Relaxed surfaces of Cu4AlSi (P21/m)

Miller indices refer to the conventional cell with roughly a = 4.5 Å, b = 4.2 Å, c = 7.7 Å, beta = 90.1°. A slab's termination, or an adsorbate's site, needn't be the most stable one. Unless it was free, the lattice is the bulk crystal's, which may come from another functional.

A (010) slab (6 Al, 24 Cu and 6 Si atoms), relaxed in r2SCAN:
36
Lattice="4.473 0 0 -0.0284 7.7418 0 0 0 24.5487" pbc="T T F"
Al 1.492 5.125 6.896
Si 3.738 1.243 7.027
Cu 1.462 2.514 7.038
Cu 3.703 3.802 7.012
Cu 3.75 6.467 7.054
Cu 1.488 7.729 7.093
Al 2.9 2.655 9.115
Cu 0.717 3.954 9.119
Cu 2.963 5.226 9.118
Si 0.729 6.477 9.107
Cu 2.953 0.06 9.182
Cu 0.632 1.316 9.175
Cu 1.477 2.495 11.222
Cu 3.752 3.792 11.216
Al 1.565 5.05 11.227
Cu 3.804 6.405 11.218
Cu 1.494 7.67 11.231
Si 3.726 1.246 11.261
Cu 2.951 0.071 13.318
Cu 0.641 1.336 13.331
Al 2.88 2.692 13.322
Cu 0.692 3.949 13.332
Cu 2.968 5.246 13.327
Si 0.718 6.495 13.288
Si 3.715 1.264 15.442
Cu 1.482 2.516 15.431
Cu 3.728 3.788 15.43
Al 1.545 5.087 15.434
Cu 3.813 6.426 15.373
Cu 1.492 7.682 15.367
Cu 2.956 0.012 17.456
Cu 0.694 1.275 17.494
Cu 0.742 3.94 17.537
Cu 2.983 5.228 17.51
Si 0.707 6.499 17.522
Al 2.952 2.617 17.653

A (10-3) slab (10 Al, 40 Cu and 10 Si atoms), relaxed in r2SCAN:
60
Lattice="4.1635 0 0 0 15.4675 0 0 0 23.7852" pbc="T T F"
Al 3.123 11.567 7.193
Cu 3.123 1.349 7.315
Si 3.123 3.834 7.254
Cu 3.123 6.378 7.348
Cu 3.123 8.91 7.316
Cu 3.123 14.19 7.275
Al 1.041 0.026 7.468
Si 1.041 7.644 7.637
Cu 1.041 12.88 7.645
Cu 1.041 2.63 7.719
Cu 1.041 5.095 7.71
Cu 1.041 10.232 7.656
Si 3.123 0.001 9.377
Cu 3.123 10.313 9.418
Cu 3.123 12.92 9.416
Cu 3.123 2.561 9.503
Cu 3.123 5.04 9.499
Al 3.123 7.686 9.506
Al 1.041 11.609 9.812
Cu 1.041 1.243 9.95
Cu 1.041 6.373 9.914
Cu 1.041 8.99 9.872
Cu 1.041 14.236 9.915
Si 1.041 3.799 9.965
Cu 3.123 9.067 11.617
Si 3.123 11.619 11.597
Cu 3.123 14.156 11.647
Cu 3.123 1.18 11.675
Cu 3.123 6.428 11.669
Al 3.123 3.805 11.754
Al 1.041 7.746 12.031
Cu 1.041 5.123 12.116
Cu 1.041 10.371 12.11
Cu 1.041 12.862 12.138
Cu 1.041 2.483 12.168
Si 1.041 15.399 12.189
Si 3.123 7.752 13.82
Cu 3.123 10.308 13.835
Cu 3.123 2.561 13.913
Cu 3.123 5.178 13.871
Cu 3.123 12.783 13.87
Al 3.123 15.41 13.973
Al 1.041 3.865 14.279
Cu 1.041 6.511 14.287
Cu 1.041 8.99 14.282
Cu 1.041 1.238 14.367
Si 1.041 11.55 14.408
Cu 1.041 14.098 14.369
Cu 3.123 1.319 16.13
Si 3.123 3.907 16.148
Cu 3.123 6.456 16.075
Cu 3.123 8.921 16.066
Cu 3.123 14.139 16.141
Al 3.123 11.525 16.317
Cu 1.041 5.173 16.437
Cu 1.041 2.641 16.469
Si 1.041 7.717 16.532
Cu 1.041 10.202 16.47
Cu 1.041 12.829 16.51
Al 1.041 15.451 16.593

A (10-2) slab (8 Al, 32 Cu and 8 Si atoms), relaxed in r2SCAN:
48
Lattice="4.1635 0 0 0 11.8092 0 0 0 25.5992" pbc="T T F"
Al 3.123 3.93 7.12
Cu 1.041 5.257 7.383
Cu 3.123 1.411 7.755
Cu 1.041 2.745 7.827
Si 1.041 0.243 8.273
Cu 3.123 10.768 8.252
Si 3.123 8.327 8.562
Cu 3.123 5.88 8.715
Cu 1.041 9.575 8.792
Cu 1.041 7.157 9.225
Cu 3.123 3.236 9.537
Al 1.041 4.621 9.694
Al 3.123 0.628 10.133
Cu 1.041 2.01 10.241
Cu 3.123 9.828 10.645
Cu 1.041 11.217 10.73
Cu 3.123 7.322 10.901
Si 1.041 8.653 11.244
Si 3.123 4.843 11.396
Cu 1.041 6.179 11.732
Cu 3.123 2.357 11.91
Cu 1.041 3.722 12.215
Cu 3.123 11.587 12.506
Al 1.041 1.15 12.584
Al 3.123 8.957 13.015
Cu 1.041 10.33 13.093
Cu 3.123 6.386 13.384
Cu 1.041 7.75 13.689
Cu 3.123 3.928 13.868
Si 1.041 5.264 14.203
Si 3.123 1.455 14.355
Cu 1.041 2.785 14.698
Cu 3.123 10.7 14.869
Cu 1.041 0.28 14.954
Cu 3.123 8.097 15.359
Al 1.041 9.48 15.466
Al 3.123 5.486 15.905
Cu 1.041 6.871 16.062
Cu 3.123 2.951 16.374
Cu 3.123 0.533 16.807
Cu 1.041 4.228 16.884
Si 1.041 1.781 17.038
Si 3.123 9.865 17.326
Cu 1.041 11.148 17.347
Cu 3.123 7.363 17.772
Cu 1.041 8.697 17.844
Cu 3.123 4.851 18.216
Al 1.041 6.177 18.479
